Relaxed crystal structures

InAl3P4 (P-43m), relaxed in r2SCANh:
{"group": "P-43m", "cell": {"a": 5.57}, "sites": [["In", "1a", 0, 0, 0], ["Al", "3c", 0, 0.5, 0.5], ["P", "4e", 0.2609, 0.2609, 0.2609]]}

ScIn7Al24P32 (P-43m), relaxed in r2SCANh:
{"group": "P-43m", "cell": {"a": 11.146}, "sites": [["Sc", "1a", 0, 0, 0], ["In", "1b", 0.5, 0.5, 0.5], ["In", "3c", 0, 0.5, 0.5], ["In", "3d", 0.5, 0, 0], ["Al", "12i", 0.2503, 0.2503, 0.0001], ["Al", "12i", 0.25, 0.25, 0.4999], ["P", "4e", 0.1308, 0.1308, 0.1308], ["P", "4e", 0.6304, 0.6304, 0.6304], ["P", "12i", 0.1305, 0.1305, 0.6303], ["P", "12i", 0.3698, 0.3698, 0.1304]]}

In8Al23BP32 (P-42m), relaxed in r2SCANh:
{"group": "P-42m", "cell": {"a": 11.092, "c": 11.066}, "sites": [["In", "4n", 0.2502, 0.2502, 0.4997], ["In", "4n", 0.2545, 0.2545, 0.0008], ["Al", "1a", 0, 0, 0], ["Al", "1b", 0.5, 0.5, 0.5], ["Al", "1c", 0, 0, 0.5], ["Al", "2e", 0.5, 0, 0], ["Al", "2f", 0.5, 0, 0.5], ["Al", "8o", 0.0006, 0.2504, 0.25], ["Al", "8o", 0.2553, 0.4991, 0.7561], ["B", "1d", 0.5, 0.5, 0], ["P", "4n", 0.1196, 0.1196, 0.6305], ["P", "4n", 0.1216, 0.1216, 0.1297], ["P", "4n", 0.3807, 0.3807, 0.6308], ["P", "4n", 0.3949, 0.3949, 0.1139], ["P", "8o", 0.1195, 0.3802, 0.8699], ["P", "8o", 0.1226, 0.3819, 0.3668]]}

LaIn7Al24P32 (P-43m), relaxed in r2SCANh:
{"group": "P-43m", "cell": {"a": 11.188}, "sites": [["La", "1a", 0, 0, 0], ["In", "1b", 0.5, 0.5, 0.5], ["In", "3c", 0, 0.5, 0.5], ["In", "3d", 0.5, 0, 0], ["Al", "12i", 0.2502, 0.2502, 0.5003], ["Al", "12i", 0.2534, 0.2534, 0.001], ["P", "4e", 0.1425, 0.1425, 0.1425], ["P", "4e", 0.6304, 0.6304, 0.6304], ["P", "12i", 0.1303, 0.1303, 0.6306], ["P", "12i", 0.3716, 0.3716, 0.131]]}

In8Al23BiP32 (P-42m), relaxed in r2SCANh:
{"group": "P-42m", "cell": {"a": 11.189, "c": 11.219}, "sites": [["In", "4n", 0.2464, 0.2464, 0.0004], ["In", "4n", 0.2496, 0.2496, 0.5006], ["Al", "1a", 0, 0, 0], ["Al", "1b", 0.5, 0.5, 0.5], ["Al", "1c", 0, 0, 0.5], ["Al", "2e", 0.5, 0, 0], ["Al", "2f", 0.5, 0, 0.5], ["Al", "8o", 0.0005, 0.2496, 0.25], ["Al", "8o", 0.2453, 0.5, 0.2557], ["Bi", "1d", 0.5, 0.5, 0], ["P", "4n", 0.1177, 0.1177, 0.8691], ["P", "4n", 0.1196, 0.1196, 0.3697], ["P", "4n", 0.3642, 0.3642, 0.8506], ["P", "4n", 0.38, 0.38, 0.3703], ["P", "8o", 0.1165, 0.3795, 0.6281], ["P", "8o", 0.1198, 0.3806, 0.1305]]}

In8Al24SbP31 (R3m), relaxed in r2SCANh:
{"group": "R3m", "cell": {"a": 15.817, "c": 19.356}, "sites": [["In", "3a", 0, 0, 0], ["In", "3a", 0, 0, 0.4904], ["In", "9b", 0.166, 0.834, 0.3228], ["In", "9b", 0.1666, 0.8334, 0.8237], ["Al", "9b", 0.0835, 0.9165, 0.6571], ["Al", "9b", 0.0837, 0.9163, 0.1579], ["Al", "9b", 0.2431, 0.7569, 0.4878], ["Al", "9b", 0.25, 0.75, 0.9903], ["Al", "18c", 0.083, 0.4162, 0.6575], ["Al", "18c", 0.0853, 0.4171, 0.157], ["Sb", "3a", 0, 0, 0.8605], ["P", "3a", 0, 0, 0.3599], ["P", "9b", 0.0868, 0.9132, 0.5339], ["P", "9b", 0.0881, 0.9119, 0.0356], ["P", "9b", 0.1666, 0.8334, 0.1932], ["P", "9b", 0.1667, 0.8333, 0.6934], ["P", "9b", 0.2526, 0.7474, 0.3656], ["P", "9b", 0.2536, 0.7464, 0.8672], ["P", "18c", 0.0832, 0.4094, 0.5341], ["P", "18c", 0.0874, 0.4134, 0.0338]]}

LuIn7Al24P32 (P-43m), relaxed in r2SCANh:
{"group": "P-43m", "cell": {"a": 11.161}, "sites": [["Lu", "1a", 0, 0, 0], ["In", "1b", 0.5, 0.5, 0.5], ["In", "3c", 0, 0.5, 0.5], ["In", "3d", 0.5, 0, 0], ["Al", "12i", 0.2501, 0.2501, 0.5], ["Al", "12i", 0.2514, 0.2514, 0.0004], ["P", "4e", 0.1345, 0.1345, 0.1345], ["P", "4e", 0.6304, 0.6304, 0.6304], ["P", "12i", 0.1305, 0.1305, 0.6304], ["P", "12i", 0.3704, 0.3704, 0.1306]]}

YIn7Al24P32 (P-43m), relaxed in r2SCANh:
{"group": "P-43m", "cell": {"a": 11.169}, "sites": [["Y", "1a", 0, 0, 0], ["In", "1b", 0.5, 0.5, 0.5], ["In", "3c", 0, 0.5, 0.5], ["In", "3d", 0.5, 0, 0], ["Al", "12i", 0.2501, 0.2501, 0.5001], ["Al", "12i", 0.252, 0.252, 0.0005], ["P", "4e", 0.1368, 0.1368, 0.1368], ["P", "4e", 0.6304, 0.6304, 0.6304], ["P", "12i", 0.1304, 0.1304, 0.6304], ["P", "12i", 0.3708, 0.3708, 0.1307]]}

In7GaAl24P32 (P-43m), relaxed in r2SCANh:
{"group": "P-43m", "cell": {"a": 11.115}, "sites": [["In", "1a", 0, 0, 0], ["In", "3c", 0, 0.5, 0.5], ["In", "3d", 0.5, 0, 0], ["Ga", "1b", 0.5, 0.5, 0.5], ["Al", "12i", 0.2501, 0.2501, 0.0003], ["Al", "12i", 0.2522, 0.2522, 0.5003], ["P", "4e", 0.3768, 0.3768, 0.3768], ["P", "4e", 0.8695, 0.8695, 0.8695], ["P", "12i", 0.1316, 0.1316, 0.3701], ["P", "12i", 0.3696, 0.3696, 0.8696]]}
